Relaxed point defects in Sn3WO6 (C2/c)

Each is one defect in a periodic cell, named by the atoms that it adds and removes. Nearby atoms may have rearranged, and its site needn't be the most stable one. Unless it was free, the lattice is the bulk crystal's, which may come from another functional.

One interstitial Br atom (BrO72Sn36W12, charge -1), loosely relaxed in r2SCAN+rVV10:
121
Lattice="12.6835 0 0.1274 6.3418 12.0602 0.0637 -5.1439 0 12.6897" pbc="T T T"
O 6.76 11.022 0.337
O 8.588 8.903 0.449
O 8.586 0.91 0.455
O 6.726 2.923 0.604
O 14.99 4.906 0.573
O 13.098 6.917 0.687
O 2.384 1.182 0.815
O 8.798 5.297 0.827
O 6.405 7.393 0.938
O 15.082 9.269 0.87
O 12.887 3.257 1.093
W 6.892 9.304 1.099
W 6.902 1.14 1.234
O 12.886 11.321 1.152
W 13.281 5.117 1.304
Sn 0.331 1.036 1.428
Sn 10.25 7.053 1.412
Sn 3.647 2.891 1.516
Sn 6.755 5.248 1.53
O 4.955 9.361 1.496
O 4.963 1.225 1.616
Sn 3.728 7.634 1.573
Sn 16.287 11 1.579
Sn 10.003 3.599 1.747
O 11.344 5.236 1.702
Sn 13.08 9.137 1.669
Sn 10.007 11.615 1.806
O 7.33 9.962 2.674
O 7.426 1.358 2.9
O 13.795 5.298 2.977
Br 8.131 7.279 3.39
O 2.741 1.201 3.6
O 9.144 4.671 3.7
O 15.311 9.425 3.692
Sn 5.626 7.038 4.548
O 5.091 9.075 4.744
Sn 6.446 10.721 4.809
O 5.178 1.187 4.925
Sn 0.119 3.326 4.85
Sn 3.311 4.831 4.927
Sn 12.743 11.536 4.888
Sn 9.784 0.919 5.005
Sn 6.487 2.846 4.96
O 11.558 5.023 4.953
Sn 12.787 6.722 5
Sn 9.828 8.998 4.98
W 3.12 9.115 5.224
W 3.211 0.99 5.288
O 3.432 7.207 5.348
W 9.621 4.881 5.38
O 10.04 11.23 5.488
O 10.084 3.036 5.631
O 7.851 9.361 5.649
O 7.745 1.134 5.702
O 1.346 5.037 5.692
O 3.341 2.808 5.918
O 9.813 6.715 5.914
O 3.378 10.868 5.885
O 1.536 0.736 6
O 7.935 4.673 6.105
O 14.131 8.903 6.097
O 5.874 7.083 6.641
O -0.295 3.014 6.885
O 12.327 11.175 6.924
O -2.221 1.036 6.989
O 4.006 5.141 6.965
O 10.455 9.142 7.101
O 6.109 2.867 7.215
O 6.084 10.83 7.241
O 12.44 6.851 7.255
O 3.893 8.804 7.333
O 3.914 0.77 7.446
O 10.34 4.708 7.53
W 4.238 6.948 7.541
W 10.669 2.831 7.722
Sn 7.412 9.129 7.698
W 10.623 10.955 7.668
Sn 7.371 1.14 7.895
Sn 1.02 5.185 7.911
O 2.306 6.878 7.941
Sn 0.986 0.385 8.047
Sn 4.074 2.947 7.958
Sn 10.404 6.936 7.975
O 8.694 10.836 8.033
Sn 4.088 10.959 7.959
O 8.715 2.79 8.077
Sn 13.636 8.523 8.135
Sn 7.39 4.452 8.152
O 4.832 6.808 9.184
O -1.521 2.602 9.281
O 11.151 10.785 9.344
O 6.559 2.892 9.938
O 0.188 6.853 9.855
O 6.475 10.845 10.028
Sn 3.886 0.584 11.116
Sn 3.962 8.588 11.084
Sn -2.399 1.229 11.231
Sn 10.285 4.58 11.234
O 2.648 6.963 11.177
Sn 13.497 11.134 11.176
O 9.004 2.906 11.284
Sn 0.89 3.053 11.25
Sn 3.907 5.232 11.31
Sn 7.34 7.095 11.278
Sn 10.247 9.307 11.312
O 8.955 10.974 11.273
W 0.691 7.081 11.539
W 7.041 3.062 11.632
O 1.068 8.959 11.622
W 7.002 11.053 11.689
O 1.043 0.861 11.757
O 7.523 4.918 11.788
O 5.263 6.933 11.895
O -1.129 2.925 12.003
O 11.521 11.017 12.047
O 0.898 5.282 12.139
O 7.141 1.262 12.202
O -1.034 7.285 12.229
O 5.363 3.403 12.319
O 7.223 9.25 12.291
O 5.333 11.257 12.456

One interstitial Br atom (BrO72Sn36W12, charge +1), loosely relaxed in r2SCAN+rVV10:
121
Lattice="12.6835 0 0.1274 6.3418 12.0602 0.0637 -5.1439 0 12.6897" pbc="T T T"
O 8.548 1.065 0.51
O 8.571 9.085 0.473
O 14.92 5.043 0.559
O 13.018 7.029 0.643
O 6.667 11.063 0.593
O 2.344 1.218 0.804
O 6.622 3.018 0.864
O 8.673 5.249 0.852
O 15.006 9.307 0.918
O 12.861 3.362 1.132
O 6.523 7.416 1.102
O 12.856 11.373 1.073
W 6.874 9.271 1.211
W 6.859 1.166 1.292
W 13.221 5.223 1.281
Sn 0.302 1.135 1.497
Sn 3.587 2.9 1.544
Sn 9.948 6.954 1.541
O 11.266 5.313 1.635
Sn 12.966 9.162 1.57
O 4.926 9.359 1.591
Sn 16.264 10.99 1.611
O 4.908 1.232 1.668
Sn 9.977 3.625 1.74
Sn 6.68 5.241 1.712
Sn 3.609 7.683 1.674
Sn 9.943 11.621 1.722
O 7.384 9.535 2.895
O 7.378 1.231 2.982
O 13.706 5.464 2.962
O 9.054 5.221 3.589
O 2.681 1.102 3.671
O 15.371 9.205 3.662
Sn 0.105 3.456 4.72
Sn 6.377 7.345 4.713
Sn 6.486 10.679 4.742
O 5.158 9.066 4.759
Sn 12.848 11.455 4.83
O 5.158 1.026 4.936
Sn 6.453 2.726 4.92
Sn 3.39 4.907 4.906
O 11.495 5.113 4.895
Sn 12.775 6.796 4.947
Sn 9.817 8.916 4.906
Sn 9.8 0.928 4.961
W 3.202 8.982 5.204
W 3.222 0.891 5.328
W 9.531 4.988 5.273
O 3.626 7.109 5.344
O 9.929 3.129 5.423
O 9.993 11.083 5.507
O 1.371 5.103 5.612
O 7.743 8.984 5.604
O 7.757 1.035 5.675
O 3.388 10.778 5.82
O 9.7 6.788 5.886
O 3.345 2.676 5.957
O 7.827 4.764 5.97
O 1.532 0.532 6.09
O 14.217 8.73 6.074
O -0.403 3.162 6.725
O 5.975 7.104 6.761
O -2.205 1.081 6.906
O 10.595 9.019 6.931
O 12.425 11.038 6.877
O 4.091 5.077 6.953
O 6.15 2.791 7.136
O 6.061 10.571 7.217
O 12.439 6.837 7.264
O 3.912 8.743 7.339
O 10.187 4.768 7.425
O 3.942 0.571 7.486
W 4.243 6.878 7.544
W 10.611 2.902 7.616
W 10.751 10.809 7.616
Sn 7.416 8.671 7.734
Sn 0.978 5.159 7.819
Sn 7.397 1.106 7.87
O 2.34 6.804 7.927
Sn 10.408 6.957 7.94
Sn 4.007 10.886 7.888
O 8.67 2.777 7.956
Sn 4.172 2.921 7.961
Sn 7.402 4.459 8.044
O 8.774 10.453 8.04
Sn 7.392 11.848 7.995
Sn 13.699 8.483 8.132
Br 1.306 1.96 8.946
O -1.607 2.787 9.181
O 4.825 6.731 9.193
O 11.246 10.551 9.289
O 0.179 6.887 9.948
O 6.582 11.179 9.885
O 6.552 2.898 9.961
Sn 3.984 0.722 11.198
Sn -2.423 1.316 11.217
Sn 10.262 4.664 11.23
Sn 3.89 8.637 11.154
O 8.977 11.154 11.238
O 8.978 2.994 11.312
Sn 3.876 5.274 11.307
O 2.6 6.971 11.271
Sn 7.191 7.136 11.278
Sn 10.167 9.381 11.308
Sn 13.523 11.188 11.354
Sn 0.897 3.305 11.517
W 7.02 3.109 11.644
W 0.642 7.144 11.626
W 7.039 11.243 11.642
O 1.092 9 11.75
O 7.425 4.973 11.794
O 1.046 1.03 11.872
O -1.164 3.014 12.033
O 5.168 7.008 12.026
O 11.501 11.045 12.1
O 7.216 9.416 12.16
O 7.167 1.312 12.262
O -1.046 7.456 12.306
O 5.339 11.392 12.338
O 5.329 3.355 12.369
O 0.725 5.38 12.368

One interstitial Br atom (BrO72Sn36W12, charge +3), loosely relaxed in r2SCAN+rVV10:
121
Lattice="12.6835 0 0.1274 6.3418 12.0602 0.0637 -5.1439 0 12.6897" pbc="T T T"
O 8.618 9.093 0.335
O 8.635 0.725 0.523
O 6.657 10.959 0.644
O 6.813 2.803 0.665
O 13.093 7.09 0.729
O 2.457 1.093 0.807
O 14.993 5.141 0.822
O 15.292 9.138 0.8
O 8.767 5.11 0.874
O 6.714 7.256 1.011
W 6.978 9.123 1.199
Sn 13.365 9.094 1.215
O 12.916 11.107 1.183
W 6.966 1.031 1.263
O 13.036 3.412 1.482
Sn 6.728 5.044 1.538
W 13.274 5.24 1.504
Sn 0.457 0.989 1.588
O 5.029 1.049 1.602
Sn 3.716 2.715 1.615
Sn 9.873 6.899 1.563
Sn 3.814 7.416 1.648
O 5.045 9.141 1.552
Sn 16.543 10.882 1.564
Sn 10.033 11.441 1.685
O 11.335 5.35 1.788
Sn 10.075 3.609 1.877
O 7.46 1.264 2.929
O 7.489 9.347 2.861
O 13.703 5.834 3.191
Br 12.092 8.625 3.361
O 2.716 1.237 3.546
O 15.306 9.208 3.569
O 9.071 5.283 3.652
Sn 6.373 7.542 4.736
O 5.033 9.214 4.747
Sn -0.091 3.371 4.761
Sn 3.455 4.863 4.85
Sn 9.68 1.017 4.945
O 5.122 1.155 4.899
O 11.546 5.28 4.916
Sn 12.826 11.605 4.885
Sn 6.368 2.881 5.017
Sn 9.535 9.028 5.019
Sn 6.363 10.967 5.003
Sn 13.055 6.597 5.134
W 3.186 8.97 5.087
W 3.176 0.996 5.23
W 9.522 5.061 5.341
O 3.639 7.11 5.251
O 10.089 3.21 5.39
O 9.93 11.194 5.449
O 7.691 1.225 5.73
O 1.446 4.999 5.674
O 7.543 9.228 5.709
O 14.027 8.299 5.765
O 1.45 0.708 5.9
O 3.301 2.786 5.875
O 15.721 10.705 5.945
O 7.861 4.694 6.014
O 9.608 6.826 5.992
O -0.385 3.084 6.803
O 5.918 7.254 6.762
O 4.19 5.089 6.885
O 12.262 11.219 6.904
O 10.348 1.106 7.023
O 10.391 9.153 7.031
O 12.421 6.755 7.18
O 5.942 10.899 7.174
O 6.042 2.857 7.264
O 3.668 8.72 7.267
O 3.8 0.76 7.401
O 10.239 4.766 7.454
W 4.251 6.88 7.486
W 10.565 10.956 7.604
W 10.581 2.9 7.667
Sn 7.333 1.158 7.919
Sn 3.99 2.949 7.926
Sn 0.997 5.035 7.937
O 2.31 6.684 7.858
Sn 7.232 9.221 7.941
O 8.602 10.845 7.941
Sn 3.893 10.956 7.861
Sn 1.004 0.498 7.991
O 8.642 2.838 8.011
Sn 10.41 6.96 7.992
Sn 13.765 8.397 7.975
Sn 7.328 4.494 8.123
O -1.584 2.715 9.203
O 4.772 6.743 9.151
O 11.064 10.763 9.301
O 0.28 6.775 9.853
O 6.57 10.923 9.894
O 6.643 3.007 10.106
Sn 4.091 8.561 11.06
Sn 10.501 9.321 11.101
Sn 3.949 0.533 11.159
Sn -2.355 1.331 11.235
O 2.744 6.934 11.183
Sn 0.958 3.075 11.281
Sn 3.957 5.182 11.333
Sn 7.276 6.999 11.311
O 9.04 10.855 11.272
Sn 13.705 11.123 11.38
O 9.085 3.031 11.504
Sn 10.386 4.726 11.473
W 0.812 7.016 11.517
W 7.067 11.056 11.572
O 1.044 8.872 11.673
O 1.16 0.783 11.783
W 7.14 3.088 11.784
O 5.251 6.9 12.019
O 11.653 10.99 12.014
O -1.047 2.965 12.056
O 7.544 4.95 12.118
O 1.094 5.166 12.127
O 7.199 9.196 12.152
O -0.851 7.004 12.338
O 5.407 11.208 12.339
O 7.318 1.304 12.357
O 5.479 3.3 12.555

One interstitial Br atom (BrO72Sn36W12, atomic moments summing to 0.8 μB), loosely relaxed in r2SCAN+rVV10:
121
Lattice="12.6835 0 0.1274 6.3418 12.0602 0.0637 -5.1439 0 12.6897" pbc="T T T"
O 8.599 0.78 0.522
O 14.999 4.966 0.473
O 8.624 8.955 0.459
O 6.776 2.837 0.6
O 6.68 10.88 0.626
O 2.391 0.963 0.72
O 9.027 5.228 0.674
O 13.099 6.9 0.652
O 15.105 9.29 0.842
O 6.659 7.192 1.048
O 12.993 3.234 1.128
O 12.834 11.24 1.118
W 6.9 1.041 1.239
W 6.927 9.076 1.231
W 13.348 5.094 1.292
Sn 7.077 5.022 1.376
Sn 10.214 6.93 1.444
Sn 0.385 0.955 1.482
Sn 3.514 2.716 1.491
O 4.95 1.153 1.57
Sn 3.529 7.55 1.627
O 4.981 9.117 1.565
Sn 13.108 9.078 1.613
Sn 16.444 10.88 1.601
Sn 10.112 3.546 1.743
O 11.41 5.199 1.683
Sn 10.063 11.458 1.688
O 7.388 1.223 2.922
O 7.423 9.34 2.894
O 13.845 5.346 2.954
Br 5.054 5.083 3.187
O 2.701 1.206 3.542
O 8.948 5.342 3.632
O 15.361 9.351 3.694
Sn -0.011 3.544 4.723
Sn 6.557 7.556 4.824
O 5.143 1.144 4.886
O 11.376 5.197 4.918
O 5.116 9.132 4.897
Sn 12.712 11.454 4.896
Sn 9.707 0.95 4.979
Sn 6.569 2.716 4.964
Sn 9.681 9.069 4.968
Sn 6.346 10.888 4.989
Sn 3.037 5.023 5.063
Sn 12.581 6.928 5.144
W 3.192 1.031 5.223
W 3.17 9.075 5.229
W 9.437 5.089 5.296
O 3.459 7.191 5.401
O 9.797 3.228 5.458
O 9.954 11.229 5.472
O 7.699 0.971 5.737
O 7.68 9.281 5.74
O 1.087 5.222 5.777
O 3.394 10.876 5.846
O 1.496 0.757 5.943
O 3.315 2.823 5.859
O 9.675 6.895 5.936
O 7.782 4.953 6.107
O 14.152 8.921 6.115
O -0.473 3.033 6.702
O 5.87 7.125 6.792
O 12.27 11.161 6.933
O 10.294 1.139 7.04
O 3.96 5.153 6.983
O 10.347 9.198 7.049
O 6.042 2.847 7.217
O 6.026 10.977 7.216
O 3.859 0.787 7.415
O 12.306 7.017 7.363
O 3.828 8.828 7.413
O 10.243 4.823 7.487
W 4.202 6.976 7.541
W 10.543 2.967 7.621
W 10.566 10.992 7.65
Sn 4.011 2.98 7.913
O 2.23 6.885 7.939
Sn 3.991 11.081 7.911
Sn 0.995 0.566 7.984
Sn 7.347 1.167 7.961
O 8.591 2.88 7.979
Sn 0.827 5.317 8.042
Sn 10.251 7.069 7.998
Sn 7.288 9.298 7.972
O 8.611 10.924 8.022
Sn 7.247 4.508 8.106
Sn 13.71 8.634 8.163
O -1.62 2.726 9.159
O 4.723 6.774 9.22
O 11.074 10.767 9.328
O 0.242 6.777 9.921
O 6.567 10.792 9.944
O 6.566 2.731 9.993
Sn 4.126 5.33 11.096
Sn 3.952 8.648 11.111
Sn 3.961 0.585 11.176
Sn -2.39 1.178 11.182
Sn 0.941 2.99 11.234
Sn 10.389 4.518 11.165
O 2.735 6.91 11.206
O 9.031 10.939 11.249
O 9.044 2.888 11.293
Sn 7.394 7.07 11.277
Sn 10.351 9.317 11.291
Sn 13.647 11.09 11.373
W 0.76 6.983 11.6
W 7.076 11.002 11.623
O 1.097 0.796 11.737
W 7.094 2.971 11.655
O 1.103 8.834 11.738
O 7.388 4.829 11.793
O -1.091 2.861 11.934
O 5.339 7.028 11.912
O 1.033 5.155 12.147
O 11.611 10.99 12.058
O 7.342 1.145 12.236
O 7.303 9.209 12.219
O 5.373 11.162 12.344
O -0.902 7.088 12.363
O 5.429 3.033 12.454

One interstitial Br atom (BrO72Sn36W12, charge +2, atomic moments summing to 0.8 μB), loosely relaxed in r2SCAN+rVV10:
121
Lattice="12.6835 0 0.1274 6.3418 12.0602 0.0637 -5.1439 0 12.6897" pbc="T T T"
O 8.611 9.1 0.363
O 8.635 0.8 0.476
O 6.774 2.831 0.657
O 14.968 5.07 0.704
O 13.11 7.069 0.66
O 6.653 10.972 0.654
O 2.44 1.148 0.781
O 15.287 9.178 0.822
O 8.743 5.096 0.864
O 6.684 7.278 1.046
Sn 13.344 9.111 1.108
O 12.937 11.157 1.077
W 6.957 1.046 1.232
W 6.969 9.145 1.219
O 12.959 3.378 1.312
W 13.261 5.225 1.408
Sn 16.537 10.924 1.542
Sn 0.439 1.061 1.56
O 5.019 1.074 1.566
Sn 3.727 2.763 1.562
Sn 6.721 5.046 1.572
Sn 9.852 6.88 1.559
O 5.035 9.181 1.593
O 11.315 5.34 1.711
Sn 3.779 7.485 1.696
Sn 9.991 11.491 1.668
Sn 10.083 3.587 1.823
O 7.463 1.248 2.895
O 7.484 9.382 2.878
O 13.709 5.616 3.085
Br 12.063 8.76 3.216
O 2.756 1.207 3.527
O 9.063 5.212 3.66
O 15.328 9.209 3.653
Sn 0.025 3.359 4.788
Sn 6.345 7.508 4.778
O 5.161 1.115 4.898
Sn 3.431 4.911 4.879
O 5.062 9.186 4.857
Sn 12.892 11.585 4.9
Sn 9.717 0.985 4.987
Sn 6.385 2.86 5.028
O 11.526 5.15 4.968
Sn 9.561 8.976 5.028
Sn 6.363 10.89 4.977
W 3.211 0.974 5.214
Sn 12.938 6.633 5.211
W 3.141 8.991 5.194
W 9.533 5.006 5.345
O 3.619 7.128 5.339
O 10.033 3.147 5.459
O 9.941 11.165 5.45
O 1.411 5.009 5.701
O 7.58 9.174 5.729
O 7.715 1.209 5.751
O 3.353 2.773 5.85
O 1.492 0.731 5.896
O 7.86 4.678 6.048
O 9.656 6.783 5.981
O 14.087 8.53 5.993
O 15.843 10.76 6.018
O -0.372 3.053 6.812
O 5.955 7.144 6.802
O 4.136 5.08 6.92
O 12.29 11.165 6.898
O 10.395 9.126 7.033
O 10.373 1.084 7.061
O 5.999 10.92 7.176
O 6.056 2.849 7.257
O 12.419 6.765 7.305
O 3.85 0.741 7.391
O 3.793 8.729 7.391
O 10.249 4.745 7.495
W 4.27 6.884 7.542
W 10.587 10.939 7.587
W 10.597 2.885 7.679
Sn 7.338 1.153 7.948
Sn 4.001 2.951 7.91
O 2.318 6.715 7.918
Sn 7.251 9.236 7.944
O 8.628 10.846 7.945
Sn 3.968 10.976 7.915
Sn 1.034 0.507 7.972
O 8.658 2.81 8.049
Sn 1.014 5.06 7.968
Sn 10.376 6.944 8.013
Sn 7.349 4.478 8.134
Sn 13.763 8.423 8.125
O -1.557 2.685 9.217
O 4.792 6.672 9.207
O 11.089 10.733 9.29
O 0.256 6.792 9.905
O 6.55 10.965 9.863
O 6.601 2.913 10.05
Sn 3.949 0.574 11.123
Sn 4.055 8.572 11.082
Sn 10.494 9.357 11.059
Sn -2.375 1.323 11.194
O 2.713 6.944 11.218
Sn 7.238 6.992 11.244
O 9.04 10.899 11.229
Sn 0.943 3.112 11.271
Sn 3.932 5.201 11.309
O 9.055 3.009 11.408
Sn 10.354 4.693 11.376
Sn 13.71 11.142 11.387
W 7.059 11.106 11.54
W 0.773 7.031 11.575
O 1.156 0.839 11.717
W 7.103 3.069 11.728
O 1.043 8.887 11.715
O -1.069 2.966 12.018
O 7.491 4.934 11.955
O 5.23 6.912 12.022
O 11.645 11.012 11.998
O 7.192 9.223 12.06
O 1.033 5.193 12.176
O 7.301 1.279 12.32
O 5.405 11.241 12.316
O -0.888 7.072 12.375
O 5.43 3.272 12.482
